Relaxed structures from a DFT study of Cu substituting for Ir at the Σ3 (112)[1-10] symmetric tilt grain boundary in CsCl-type IrAl

They can include metastable forms and reference structures, such as a clean host or a free molecule. Learned potentials proposed many of the starting structures, and made any amorphous part.

A periodic cell (Al80CuIr79), relaxed in r2SCAN with the first 24 atoms held:
160
Lattice="8.4672 5.1851 0 -8.4672 5.1851 0 0 0 24.7844" pbc="T T T"
Ir -2.117 1.778 0
Ir 2.117 1.778 0
Al -6.35 4.373 0
Al -2.117 4.373 0
Al 2.117 4.373 0
Al 6.35 4.373 0
Ir -2.117 6.963 0
Ir 2.117 6.963 0
Al 0 0.901 1.334
Al -4.234 6.087 1.334
Al 0 6.087 1.334
Al 4.234 6.087 1.334
Ir -4.233 3.48 1.367
Ir 0 3.48 1.367
Ir 4.233 3.48 1.367
Ir 0 8.665 1.367
Al 0 0.901 23.45
Ir -4.233 3.48 23.418
Ir 0 3.48 23.418
Ir 4.233 3.48 23.418
Al -4.234 6.087 23.45
Al 0 6.087 23.45
Al 4.234 6.087 23.45
Ir 0 8.665 23.418
Al -2.116 2.597 2.496
Al 2.117 2.596 2.497
Ir -6.351 5.196 2.527
Ir -2.117 5.197 2.527
Ir 2.116 5.196 2.526
Ir 6.35 5.196 2.527
Al -2.118 7.782 2.497
Al 2.117 7.782 2.496
Al -4.234 4.324 3.75
Al 0 4.324 3.749
Al 4.233 4.324 3.749
Al -0.001 9.509 3.749
Ir 0.001 1.727 3.779
Ir -4.234 6.913 3.781
Ir -0.002 6.913 3.779
Ir 4.233 6.914 3.777
Ir -2.115 3.448 4.981
Ir 2.118 3.449 4.984
Al -6.349 6.038 4.975
Al -2.119 6.038 4.974
Al 2.117 6.04 4.97
Al 6.35 6.039 4.97
Ir -2.118 8.634 4.984
Ir 2.114 8.633 4.982
Al 0.005 2.576 6.202
Ir -4.233 5.167 6.2
Ir 0.001 5.172 6.199
Ir 4.234 5.169 6.199
Al -4.233 7.763 6.211
Al -0.005 7.761 6.202
Al 4.234 7.762 6.197
Ir -0.001 10.357 6.199
Ir -2.115 1.707 7.417
Ir 2.126 1.704 7.424
Al -6.356 4.303 7.435
Al -2.111 4.302 7.434
Al 2.123 4.302 7.437
Al 6.345 4.301 7.437
Ir -2.125 6.888 7.424
Ir 2.117 6.891 7.417
Ir -4.232 3.429 8.611
Ir 0.012 3.425 8.612
Ir -0.011 8.609 8.612
Al 0.004 0.829 8.653
Ir 4.234 3.424 8.659
Al -4.233 6.026 8.669
Al -0.002 6.014 8.653
Al 4.234 6.019 8.651
Al -2.111 2.57 9.899
Al 2.138 2.562 9.927
Ir -6.333 5.159 9.875
Ir -2.132 5.161 9.876
Ir 2.12 5.157 9.874
Ir 6.35 5.158 9.874
Al -2.137 7.748 9.928
Al 2.112 7.754 9.898
Ir 0.007 1.699 11.023
Al -4.236 4.248 11.042
Cu -4.233 6.797 11.03
Ir -0.006 6.884 11.023
Ir 4.234 6.867 11.028
Al 4.233 4.228 11.075
Al -0.014 4.282 11.052
Al 0.01 9.467 11.052
Ir -2.136 3.406 12.388
Ir 2.038 3.442 12.395
Al -6.341 6.016 12.384
Al -2.125 6.018 12.385
Al 2.112 6.005 12.394
Al 6.357 6.006 12.395
Ir -2.054 8.63 12.395
Ir 2.115 8.59 12.387
Al -4.235 4.307 13.704
Al -0.011 4.314 13.721
Al 4.234 4.275 13.719
Ir -4.234 6.882 13.698
Al 0.007 9.5 13.719
Ir -0.003 1.733 13.764
Ir 0.004 6.918 13.763
Ir 4.235 6.9 13.759
Al -2.12 2.6 14.884
Al 2.13 2.602 14.862
Ir -6.352 5.187 14.906
Ir -2.114 5.188 14.906
Ir 2.119 5.187 14.918
Ir 6.35 5.187 14.92
Al -2.129 7.786 14.862
Al 2.121 7.784 14.883
Al -0.001 0.87 16.134
Al -4.233 6.063 16.109
Al 0.003 6.054 16.134
Al 4.234 6.057 16.136
Ir -4.233 3.47 16.162
Ir 0 3.465 16.167
Ir 4.234 3.469 16.159
Ir 0.001 8.65 16.166
Ir -2.117 1.741 17.371
Ir 2.119 1.738 17.36
Al -6.351 4.335 17.351
Al -2.116 4.335 17.351
Al 2.118 4.335 17.352
Al 6.351 4.334 17.353
Ir -2.118 6.923 17.359
Ir 2.118 6.925 17.369
Ir 0.001 0.012 18.585
Al -4.233 2.607 18.584
Al 0.001 2.604 18.583
Al 4.234 2.605 18.58
Ir -4.233 5.199 18.579
Ir 0 5.197 18.585
Ir 4.234 5.197 18.588
Al -0.001 7.789 18.583
Ir -2.117 3.473 19.805
Ir 2.117 3.471 19.803
Al -6.349 6.06 19.811
Al -2.118 6.06 19.811
Al 2.117 6.061 19.815
Al 6.35 6.061 19.816
Ir -2.117 8.655 19.803
Ir 2.117 8.657 19.804
Ir 0.001 1.742 21.004
Al -4.234 4.339 21.035
Al -0.001 4.338 21.037
Al 4.233 4.338 21.037
Ir -4.234 6.927 21.003
Ir 0 6.927 21.005
Ir 4.234 6.929 21.006
Al 0 9.523 21.036
Al -2.116 2.606 22.288
Al 2.117 2.605 22.288
Ir -6.35 5.205 22.259
Ir -2.117 5.206 22.259
Ir 2.117 5.205 22.259
Ir 6.351 5.205 22.259
Al -2.117 7.79 22.288
Al 2.117 7.791 22.288

A periodic cell (Al80CuIr79), relaxed in r2SCAN with the first 24 atoms held:
160
Lattice="8.4672 5.1851 0 -8.4672 5.1851 0 0 0 24.7844" pbc="T T T"
Ir -2.117 1.778 0
Ir 2.117 1.778 0
Al -6.35 4.373 0
Al -2.117 4.373 0
Al 2.117 4.373 0
Al 6.35 4.373 0
Ir -2.117 6.963 0
Ir 2.117 6.963 0
Al 0 0.901 1.334
Al -4.234 6.087 1.334
Al 0 6.087 1.334
Al 4.234 6.087 1.334
Ir -4.233 3.48 1.367
Ir 0 3.48 1.367
Ir 4.233 3.48 1.367
Ir 0 8.665 1.367
Al 0 0.901 23.45
Ir -4.233 3.48 23.418
Ir 0 3.48 23.418
Ir 4.233 3.48 23.418
Al -4.234 6.087 23.45
Al 0 6.087 23.45
Al 4.234 6.087 23.45
Ir 0 8.665 23.418
Al -2.117 2.604 2.494
Al 2.117 2.6 2.496
Ir -6.352 5.199 2.525
Ir -2.117 5.209 2.514
Ir 2.118 5.199 2.525
Ir 6.349 5.201 2.524
Al -2.117 7.788 2.501
Al 2.117 7.784 2.496
Al -4.233 4.333 3.745
Al -0.001 4.333 3.745
Ir -0.001 1.733 3.776
Al 4.235 4.328 3.752
Ir -4.238 6.918 3.779
Ir 0.004 6.918 3.779
Ir 4.234 6.918 3.777
Al -0.004 9.513 3.752
Ir -2.117 3.475 4.957
Ir 2.114 3.456 4.979
Al -6.357 6.044 4.973
Al 2.123 6.043 4.972
Al -2.117 6.053 4.966
Al 6.35 6.051 4.97
Ir -2.117 8.641 4.984
Ir 2.119 8.641 4.978
Al -4.225 2.588 6.195
Al -0.008 2.588 6.196
Ir -4.235 5.181 6.198
Ir 0.002 5.181 6.198
Ir 4.242 5.173 6.199
Al -4.24 7.771 6.205
Al 0.006 7.771 6.205
Ir -0.008 10.357 6.198
Ir -2.117 1.732 7.401
Ir 2.096 1.707 7.413
Al -6.354 4.308 7.43
Al -2.117 4.321 7.423
Al 2.12 4.308 7.43
Ir -2.116 6.91 7.415
Ir 2.139 6.893 7.413
Al 6.35 4.336 7.473
Ir -4.232 3.447 8.618
Ir -0.001 3.447 8.618
Ir 4.233 3.441 8.621
Al -4.241 6.037 8.645
Al 0.009 6.037 8.645
Ir 0.001 8.629 8.62
Al -0.041 0.84 8.664
Al 4.275 6.024 8.664
Al -2.116 2.56 9.889
Al 2.115 2.586 9.897
Ir -6.359 5.171 9.87
Ir -2.116 5.175 9.867
Ir 2.127 5.172 9.87
Cu 6.35 5.189 9.921
Al -2.117 7.795 9.896
Al 2.118 7.771 9.897
Ir -0.002 1.717 11.029
Ir -4.234 6.899 11.022
Ir 0 6.899 11.023
Ir 4.236 6.902 11.029
Al -4.24 4.296 11.055
Al 0.004 4.295 11.055
Al 4.26 4.302 11.052
Al -0.029 9.488 11.054
Ir -2.125 3.409 12.393
Ir 2.147 3.422 12.398
Al -6.347 6.008 12.389
Al -2.117 5.998 12.386
Al 2.115 6.007 12.39
Al 6.352 5.989 12.386
Ir -2.121 8.595 12.421
Ir 2.074 8.607 12.399
Al -4.243 4.285 13.72
Al 0.008 4.286 13.72
Al 4.241 4.286 13.719
Al -0.01 9.472 13.72
Ir 0 1.71 13.753
Ir -4.231 6.889 13.76
Ir -0.002 6.89 13.76
Ir 4.235 6.894 13.752
Al -2.116 2.586 14.88
Al 2.12 2.586 14.881
Ir -6.357 5.172 14.918
Ir -2.115 5.165 14.913
Ir 2.124 5.172 14.918
Ir 6.351 5.174 14.917
Al -2.117 7.765 14.895
Al 2.116 7.77 14.881
Al 0.002 0.854 16.136
Al -4.235 6.037 16.134
Al 0.003 6.037 16.135
Al 4.234 6.039 16.136
Ir -4.234 3.448 16.166
Ir 0.002 3.449 16.166
Ir 4.236 3.449 16.169
Ir -0.001 8.633 16.17
Ir -2.116 1.724 17.367
Ir 2.117 1.725 17.369
Al -6.351 4.321 17.356
Al -2.116 4.319 17.355
Al 2.118 4.321 17.356
Al 6.351 4.318 17.358
Ir -2.116 6.905 17.369
Ir 2.118 6.911 17.37
Ir 0 0 18.587
Al -4.233 2.592 18.587
Al 0.001 2.592 18.587
Al 4.234 2.592 18.587
Ir -4.234 5.184 18.586
Ir 0.001 5.184 18.587
Ir 4.234 5.185 18.587
Al 0 7.777 18.587
Ir -2.117 3.46 19.804
Ir 2.117 3.461 19.805
Al -2.117 6.049 19.817
Al 2.117 6.05 19.817
Al 6.351 6.05 19.817
Al -6.35 6.05 19.817
Ir -2.117 8.645 19.806
Ir 2.116 8.646 19.806
Ir 0 1.735 21.006
Al -4.234 4.331 21.038
Al 0 4.331 21.038
Al 4.233 4.331 21.038
Ir -4.233 6.92 21.006
Ir 0 6.92 21.006
Ir 4.233 6.92 21.006
Al -0.001 9.516 21.038
Al -2.117 2.601 22.29
Al 2.117 2.601 22.29
Ir -6.35 5.201 22.26
Ir -2.117 5.2 22.259
Ir 2.117 5.201 22.26
Ir 6.35 5.201 22.259
Al -2.117 7.786 22.291
Al 2.117 7.786 22.29

A periodic cell (Al80CuIr79), relaxed in r2SCAN with the first 24 atoms held:
160
Lattice="8.4672 5.1851 0 -8.4672 5.1851 0 0 0 24.7844" pbc="T T T"
Ir -2.117 1.778 0
Ir 2.117 1.778 0
Al -6.35 4.373 0
Al -2.117 4.373 0
Al 2.117 4.373 0
Al 6.35 4.373 0
Ir -2.117 6.963 0
Ir 2.117 6.963 0
Al 0 0.901 1.334
Al -4.234 6.087 1.334
Al 0 6.087 1.334
Al 4.234 6.087 1.334
Ir -4.233 3.48 1.367
Ir 0 3.48 1.367
Ir 4.233 3.48 1.367
Ir 0 8.665 1.367
Al 0 0.901 23.45
Ir -4.233 3.48 23.418
Ir 0 3.48 23.418
Ir 4.233 3.48 23.418
Al -4.234 6.087 23.45
Al 0 6.087 23.45
Al 4.234 6.087 23.45
Ir 0 8.665 23.418
Al -2.116 2.602 2.493
Al 2.117 2.601 2.493
Ir -6.351 5.201 2.522
Ir -2.117 5.204 2.52
Ir 2.116 5.201 2.522
Ir 6.35 5.202 2.522
Al -2.117 7.787 2.493
Al 2.117 7.786 2.493
Al -4.234 4.332 3.744
Al 0 4.332 3.744
Al 4.233 4.332 3.744
Al -0.001 9.517 3.744
Ir 0.001 1.735 3.776
Ir -4.234 6.919 3.776
Ir 0.001 6.919 3.776
Ir 4.233 6.92 3.776
Ir -2.117 3.464 4.97
Ir 2.118 3.46 4.975
Al -6.35 6.049 4.966
Al -2.117 6.048 4.964
Al 2.117 6.049 4.966
Al 6.351 6.051 4.963
Ir -2.117 8.645 4.973
Ir 2.116 8.645 4.976
Ir 0 -0.001 6.192
Al -4.233 2.592 6.195
Al 0 2.592 6.195
Ir -4.236 5.181 6.194
Ir 0.003 5.181 6.194
Ir 4.235 5.184 6.192
Al -4.232 7.774 6.193
Al -0.001 7.774 6.193
Ir -2.115 1.726 7.405
Ir 2.118 1.722 7.413
Al -6.353 4.316 7.426
Al -2.116 4.317 7.425
Al 2.12 4.316 7.426
Al 6.351 4.323 7.425
Ir -2.116 6.9 7.404
Ir 2.117 6.907 7.414
Al -0.007 0.85 8.645
Ir -4.232 3.444 8.616
Ir 0.001 3.444 8.616
Ir 4.245 3.448 8.599
Al -4.234 6.033 8.645
Al 0.002 6.033 8.646
Al 4.242 6.035 8.645
Ir -0.01 8.632 8.599
Al -2.116 2.575 9.898
Al 2.121 2.572 9.899
Ir 6.352 5.148 9.902
Ir -6.355 5.156 9.862
Ir -2.115 5.162 9.866
Ir 2.123 5.157 9.863
Al -2.117 7.769 9.896
Al 2.114 7.757 9.9
Ir 0.004 1.694 11.025
Al 4.211 4.273 11.029
Ir -4.209 6.909 10.996
Ir -0.026 6.911 10.999
Ir 4.232 6.877 11.025
Al 0.021 9.461 11.028
Al -4.239 4.286 11.058
Al 0.002 4.287 11.058
Ir -2.125 3.406 12.393
Ir 2.119 3.426 12.392
Al -6.307 6.013 12.393
Al -2.117 6.002 12.393
Al 2.077 6.013 12.394
Al 6.352 6.003 12.393
Cu -2.12 8.543 12.394
Ir 2.094 8.611 12.392
Al -4.238 4.286 13.728
Al 0.003 4.287 13.728
Ir 0.005 1.695 13.761
Al 4.211 4.274 13.758
Ir -4.206 6.91 13.789
Ir -0.025 6.911 13.788
Ir 4.233 6.878 13.761
Al 0.022 9.462 13.758
Al -2.115 2.576 14.888
Al 2.122 2.573 14.886
Ir 6.352 5.148 14.884
Ir -6.354 5.158 14.924
Ir -2.114 5.162 14.92
Ir 2.123 5.158 14.923
Al -2.116 7.77 14.891
Al 2.115 7.758 14.886
Al -0.006 0.851 16.141
Al -4.232 6.034 16.14
Al 0.003 6.034 16.14
Al 4.243 6.036 16.141
Ir -4.232 3.445 16.17
Ir 0.002 3.445 16.17
Ir 4.246 3.449 16.187
Ir -0.009 8.633 16.186
Ir -2.115 1.726 17.381
Ir 2.119 1.722 17.372
Al -6.352 4.317 17.359
Al -2.115 4.317 17.361
Al 2.121 4.317 17.36
Al 6.352 4.323 17.361
Ir -2.115 6.9 17.381
Ir 2.118 6.907 17.372
Ir 0 -0.001 18.593
Al -4.233 2.592 18.591
Al 0.001 2.592 18.591
Ir -4.235 5.181 18.591
Ir 0.004 5.181 18.592
Ir 4.235 5.185 18.593
Al -4.232 7.775 18.593
Al 0 7.774 18.592
Ir -2.116 3.464 19.815
Ir 2.118 3.46 19.81
Al -6.35 6.049 19.819
Al -2.116 6.048 19.821
Al 2.118 6.049 19.819
Al 6.351 6.051 19.822
Ir -2.116 8.645 19.812
Ir 2.117 8.645 19.81
Ir 0.001 1.735 21.009
Al -4.234 4.331 21.041
Al 0 4.331 21.041
Al 4.233 4.331 21.04
Ir -4.234 6.919 21.009
Ir 0.001 6.919 21.009
Ir 4.233 6.92 21.009
Al 0 9.516 21.04
Al -2.116 2.602 22.291
Al 2.117 2.601 22.291
Ir -6.35 5.201 22.262
Ir -2.117 5.203 22.265
Ir 2.117 5.201 22.262
Ir 6.35 5.202 22.263
Al -2.117 7.787 22.292
Al 2.117 7.786 22.292

A slab (Al80CuIr79), relaxed in r2SCAN with the first 24 atoms held:
160
Lattice="8.4672 5.1851 0 -8.4672 5.1851 0 0 0 36.31" pbc="T T F"
Al -0.002 0.932 17.431
Ir -4.236 3.514 17.407
Ir -0.002 3.514 17.407
Ir 4.231 3.514 17.407
Al -4.236 6.117 17.431
Al -0.002 6.117 17.431
Al 4.231 6.117 17.431
Ir -0.002 8.699 17.407
Ir -2.119 1.817 18.763
Ir 2.114 1.817 18.763
Al -6.353 4.407 18.77
Al -2.119 4.407 18.77
Al 2.114 4.407 18.77
Al 6.348 4.407 18.77
Ir -2.119 7.002 18.763
Ir 2.114 7.002 18.763
Al -0.002 0.924 20.101
Ir -4.236 3.503 20.126
Ir -0.002 3.503 20.126
Ir 4.231 3.503 20.126
Al -4.236 6.109 20.101
Al -0.002 6.109 20.101
Al 4.231 6.109 20.101
Ir -0.002 8.688 20.126
Al -6.351 5.968 6.5
Al -2.117 5.968 6.5
Al 2.116 5.968 6.5
Al 6.35 5.968 6.5
Ir -2.119 3.372 6.652
Ir 2.114 3.372 6.652
Ir -2.119 8.557 6.652
Ir 2.115 8.557 6.652
Al -4.237 4.301 7.505
Al -0.004 4.301 7.505
Al 4.23 4.301 7.505
Al -0.004 9.486 7.505
Ir -0.001 1.66 7.676
Ir -4.235 6.845 7.676
Ir -0.001 6.845 7.676
Ir 4.233 6.845 7.676
Al -2.121 2.577 8.923
Al 2.113 2.577 8.923
Al -2.121 7.762 8.923
Al 2.113 7.762 8.923
Ir -6.355 5.173 8.963
Ir -2.122 5.173 8.963
Ir 2.112 5.173 8.963
Ir 6.346 5.173 8.963
Al -0.004 0.878 10.071
Al -4.238 6.063 10.071
Al -0.004 6.063 10.071
Al 4.229 6.063 10.071
Ir -4.239 3.476 10.155
Ir -0.005 3.476 10.155
Ir 4.229 3.476 10.155
Ir -0.005 8.661 10.155
Al -6.354 4.334 11.349
Al -2.121 4.334 11.349
Al 2.113 4.334 11.349
Al 6.346 4.334 11.349
Ir -2.122 1.739 11.372
Ir 2.112 1.739 11.372
Ir -2.122 6.924 11.372
Ir 2.112 6.924 11.372
Ir -0.005 0.032 12.587
Al -4.238 2.621 12.553
Al -0.004 2.621 12.553
Al 4.23 2.621 12.553
Ir -4.238 5.217 12.587
Ir -0.005 5.217 12.587
Ir 4.229 5.217 12.587
Al -0.004 7.806 12.553
Ir -2.121 3.488 13.798
Ir 2.113 3.488 13.798
Al -6.354 6.078 13.803
Al -2.121 6.078 13.803
Al 2.113 6.078 13.802
Al 6.346 6.078 13.803
Ir -2.121 8.674 13.798
Ir 2.113 8.673 13.798
Ir -0.004 1.771 14.999
Al -4.237 4.364 15.018
Al -0.004 4.364 15.018
Al 4.23 4.364 15.018
Ir -4.237 6.957 14.999
Ir -0.004 6.956 14.999
Ir 4.23 6.956 14.999
Al -0.004 9.549 15.018
Ir -6.353 5.232 16.248
Ir -2.12 5.232 16.248
Ir 2.114 5.232 16.248
Ir 6.348 5.232 16.248
Al -2.12 2.634 16.272
Al 2.114 2.634 16.272
Al -2.119 7.819 16.272
Al 2.114 7.819 16.272
Al -2.119 2.625 21.268
Al 2.114 2.626 21.27
Ir -6.354 5.226 21.28
Ir -2.119 5.227 21.278
Ir 2.114 5.225 21.282
Ir 6.348 5.225 21.282
Al -2.12 7.811 21.27
Al 2.114 7.809 21.268
Ir -0.003 1.752 22.535
Al -4.237 4.345 22.505
Al -0.003 4.348 22.513
Al 4.23 4.346 22.514
Ir -4.237 6.938 22.535
Ir -0.004 6.937 22.535
Ir 4.231 6.935 22.533
Al -0.004 9.533 22.514
Ir -2.121 3.482 23.723
Ir 2.113 3.484 23.732
Al -6.356 6.067 23.746
Al -2.118 6.067 23.745
Ir -2.122 8.669 23.732
Ir 2.113 8.666 23.724
Al 2.113 6.067 23.752
Al 6.348 6.067 23.752
Ir -0.002 0.001 24.948
Ir -4.238 5.179 24.93
Ir -0.007 5.186 24.948
Al -0.006 2.598 24.967
Al 4.23 2.599 24.972
Ir 4.23 5.177 24.955
Al -0.001 7.782 24.967
Al 4.23 7.775 24.96
Ir -2.122 1.735 26.167
Ir 2.112 1.739 26.161
Al -6.352 4.326 26.237
Al -2.121 4.325 26.236
Al 2.118 4.325 26.247
Al 6.343 4.325 26.246
Ir -2.122 6.924 26.161
Ir 2.114 6.92 26.166
Ir -4.238 3.427 27.338
Al -4.237 5.988 27.345
Al -0.006 0.841 27.391
Ir -0.016 3.445 27.352
Ir 4.23 3.376 27.408
Al -0.002 6.026 27.39
Al 4.23 6.014 27.394
Ir 0.009 8.629 27.352
Ir 2.113 5.089 28.649
Ir 6.347 5.086 28.648
Ir -6.304 5.151 28.642
Ir -2.17 5.151 28.642
Al -2.116 2.568 28.816
Al 2.092 2.557 28.779
Al -2.097 7.741 28.777
Al 2.112 7.755 28.819
Cu -4.235 6.727 29.605
Ir -0.007 1.644 29.657
Ir 0.004 6.829 29.657
Ir 4.232 6.856 29.66
Al -4.237 4.205 29.77
Al -0.029 4.24 29.814
Al 4.229 4.338 29.781
Al 0.021 9.425 29.813

A slab (Al80CuIr79), relaxed in r2SCAN with the first 24 atoms held:
160
Lattice="8.4672 5.1851 0 -8.4672 5.1851 0 0 0 36.31" pbc="T T F"
Al -0.002 0.932 17.431
Ir -4.236 3.514 17.407
Ir -0.002 3.514 17.407
Ir 4.231 3.514 17.407
Al -4.236 6.117 17.431
Al -0.002 6.117 17.431
Al 4.231 6.117 17.431
Ir -0.002 8.699 17.407
Ir -2.119 1.817 18.763
Ir 2.114 1.817 18.763
Al -6.353 4.407 18.77
Al -2.119 4.407 18.77
Al 2.114 4.407 18.77
Al 6.348 4.407 18.77
Ir -2.119 7.002 18.763
Ir 2.114 7.002 18.763
Al -0.002 0.924 20.101
Ir -4.236 3.503 20.126
Ir -0.002 3.503 20.126
Ir 4.231 3.503 20.126
Al -4.236 6.109 20.101
Al -0.002 6.109 20.101
Al 4.231 6.109 20.101
Ir -0.002 8.688 20.126
Cu 4.23 2.59 5.411
Al -6.368 5.966 6.481
Al -2.103 5.966 6.48
Al 2.122 5.972 6.487
Al 6.34 5.971 6.488
Ir -2.127 3.381 6.647
Ir 2.129 3.364 6.63
Ir -2.134 8.548 6.631
Ir 2.122 8.566 6.646
Al -4.237 4.283 7.52
Al -0.008 4.315 7.483
Al 4.23 4.323 7.521
Al 0.001 9.499 7.482
Ir 0 1.674 7.678
Ir -4.237 6.816 7.738
Ir 4.231 6.841 7.682
Ir -0.004 6.86 7.678
Al -2.122 2.577 8.919
Al 2.108 2.574 8.925
Al -2.116 7.76 8.924
Al 2.114 7.762 8.92
Ir -6.353 5.174 8.963
Ir -2.125 5.175 8.963
Ir 2.105 5.168 8.954
Ir 6.353 5.169 8.955
Al -0.004 0.877 10.068
Ir 4.228 3.469 10.148
Al -4.238 6.046 10.117
Al -0.004 6.062 10.068
Al 4.229 6.058 10.07
Ir -4.239 3.473 10.159
Ir -0.008 3.477 10.152
Ir -0.003 8.661 10.152
Al -6.355 4.332 11.349
Al -2.12 4.332 11.349
Al 2.112 4.334 11.345
Al 6.347 4.334 11.345
Ir -2.122 1.737 11.369
Ir 2.109 1.74 11.375
Ir -2.119 6.925 11.374
Ir 2.112 6.922 11.369
Ir -0.005 0.031 12.585
Al -4.237 2.618 12.555
Al -0.007 2.622 12.552
Al 4.23 2.62 12.554
Ir -4.238 5.214 12.596
Ir -0.004 5.216 12.585
Ir 4.229 5.213 12.582
Al -0.001 7.807 12.552
Ir -2.121 3.487 13.799
Ir 2.113 3.488 13.797
Al -6.356 6.077 13.804
Al -2.119 6.077 13.805
Al 2.113 6.077 13.801
Al 6.346 6.077 13.801
Ir -2.121 8.672 13.797
Ir 2.113 8.672 13.799
Ir -0.004 1.77 14.998
Al -4.237 4.361 15.023
Al -0.003 4.363 15.017
Al 4.23 4.362 15.017
Ir -4.237 6.956 15
Ir -0.003 6.955 14.998
Ir 4.23 6.953 14.998
Al -0.004 9.548 15.017
Ir -6.354 5.231 16.249
Ir -2.119 5.231 16.25
Ir 2.114 5.231 16.247
Ir 6.347 5.231 16.248
Al -2.12 2.633 16.273
Al 2.114 2.633 16.272
Al -2.119 7.818 16.272
Al 2.114 7.818 16.272
Al -2.119 2.625 21.268
Al 2.115 2.624 21.27
Ir -6.352 5.224 21.281
Ir -2.121 5.225 21.279
Ir 2.114 5.225 21.28
Ir 6.348 5.225 21.28
Al -2.12 7.809 21.27
Al 2.114 7.81 21.268
Ir -0.001 1.75 22.532
Al -0.003 4.346 22.511
Al 4.23 4.349 22.513
Al -4.237 4.351 22.523
Ir -4.237 6.939 22.536
Ir -0.006 6.935 22.532
Ir 4.23 6.939 22.529
Al -0.004 9.531 22.511
Ir -2.119 3.478 23.723
Ir 2.116 3.482 23.729
Al -6.348 6.063 23.747
Al -2.126 6.063 23.747
Al 2.113 6.065 23.748
Al 6.347 6.066 23.748
Ir -2.125 8.667 23.729
Ir 2.11 8.662 23.724
Ir -0.008 5.181 24.939
Ir 4.229 5.183 24.948
Ir -0.002 10.366 24.94
Al -4.237 2.598 24.958
Al 0.005 2.59 24.965
Al 4.229 2.598 24.982
Ir -4.238 5.188 24.955
Al -0.011 7.775 24.965
Ir -2.121 1.73 26.163
Ir 2.127 1.729 26.157
Al -6.349 4.322 26.227
Al -2.125 4.322 26.226
Al 2.124 4.321 26.237
Al 6.336 4.32 26.237
Ir -2.137 6.914 26.157
Ir 2.113 6.916 26.163
Ir -4.238 3.439 27.328
Ir 0.001 3.43 27.337
Ir -0.01 8.615 27.337
Al -0.01 0.835 27.369
Ir 4.229 3.389 27.424
Al 0.002 6.02 27.368
Al 4.229 6.04 27.395
Al -4.236 6.054 27.564
Ir -6.339 5.12 28.611
Ir -2.132 5.121 28.611
Ir 2.105 5.074 28.649
Ir 6.355 5.071 28.647
Al 2.135 2.508 28.737
Al -2.144 7.691 28.737
Al -2.101 2.555 28.797
Al 2.097 7.741 28.798
Ir 0.02 1.62 29.636
Ir -0.024 6.805 29.636
Al -4.235 4.309 29.721
Al 4.23 4.471 29.73
Ir 4.232 6.93 29.662
Al -0.016 4.208 29.814
Al 0.01 9.393 29.813
